Relaxed crystal structures

Ba3CaO4 (Amm2), relaxed in PBE0:
{"group": "Amm2", "cell": {"a": 5.308, "b": 7.758, "c": 7.761}, "sites": [["Ba", "2a", 0, 0, 0], ["Ba", "4e", 0.5, 0.2504, 0.2471], ["Ca", "2a", 0, 0, 0.4713], ["O", "2b", 0.5, 0, 0.5057], ["O", "2b", 0.5, 0, 0.9972], ["O", "4d", 0, 0.2214, 0.287]]}

CaMoO4 (I41/a), relaxed in PBE0:
{"group": "I4_1/a", "origin": 2, "cell": {"a": 5.238, "c": 11.439}, "sites": [["Ca", "4a", 0, 0.25, 0.125], ["Mo", "4b", 0, 0.25, 0.625], ["O", "16f", 0.1462, 0.0084, 0.7088]]}

Sr4CaO5 (I4/m), relaxed in PBE0:
{"group": "I4/m", "cell": {"a": 8.036, "c": 5.097}, "sites": [["Sr", "8h", 0.2021, 0.3993, 0], ["Ca", "2a", 0, 0, 0], ["O", "2b", 0, 0, 0.5], ["O", "8h", 0.0953, 0.7098, 0]]}

Sr4CaO5 (R-3m), relaxed in PBE0:
{"group": "R-3m", "cell": {"a": 3.593, "c": 44.069}, "sites": [["Ca", "3a", 0, 0, 0], ["Sr", "6c", 0, 0, 0.2007], ["Sr", "6c", 0, 0, 0.3978], ["O", "6c", 0, 0, 0.0986], ["O", "6c", 0, 0, 0.3028], ["O", "3b", 0, 0, 0.5]]}

CaPtO3 (Cmcm), relaxed in PBE0:
{"group": "Cmcm", "cell": {"a": 3.119, "b": 9.947, "c": 7.313}, "sites": [["Ca", "4c", 0, 0.2512, 0.25], ["Pt", "4a", 0, 0, 0], ["O", "4c", 0, 0.9182, 0.25], ["O", "8f", 0, 0.3739, 0.5476]]}

Ca3Al2O6 (I4/mmm), relaxed in PBE0:
{"group": "I4/mmm", "cell": {"a": 3.653, "c": 18.913}, "sites": [["Ca", "2a", 0, 0, 0], ["Ca", "4e", 0, 0, 0.183], ["Al", "4e", 0, 0, 0.3973], ["O", "4e", 0, 0, 0.3031], ["O", "8g", 0, 0.5, 0.0832]]}

Ca3Al2O6 (R-3), relaxed in PBE0:
{"group": "R-3", "cell": {"a": 10.828, "c": 13.395}, "sites": [["Ca", "3a", 0, 0, 0], ["Ca", "6c", 0, 0, 0.2349], ["Ca", "9e", 0.5, 0, 0], ["Ca", "9d", 0.5, 0, 0.5], ["Al", "18f", 0.1382, 0.8292, 0.5661], ["O", "18f", 0.2442, 0.9658, 0.4827], ["O", "18f", 0.1171, 0.8965, 0.6797], ["O", "18f", 0.2048, 0.7144, 0.5501]]}

Ca3Al2O6 (R3), relaxed in PBE0:
{"group": "R3", "cell": {"a": 10.878, "c": 13.354}, "sites": [["Ca", "3a", 0, 0, 0], ["Ca", "3a", 0, 0, 0.2291], ["Ca", "3a", 0, 0, 0.7556], ["Ca", "9b", 0.5273, -0.0164, 0.0127], ["Ca", "9b", 0.4761, -0.0213, 0.5067], ["Al", "9b", 0.1355, 0.8282, 0.5666], ["Al", "9b", 0.8591, 0.1724, 0.4357], ["O", "9b", 0.2257, 0.9703, 0.4852], ["O", "9b", 0.7331, 0.0269, 0.5069], ["O", "9b", 0.0831, 0.8606, 0.6822], ["O", "9b", 0.8721, 0.1002, 0.3203], ["O", "9b", 0.2352, 0.7458, 0.5473], ["O", "9b", 0.8114, 0.302, 0.449]]}
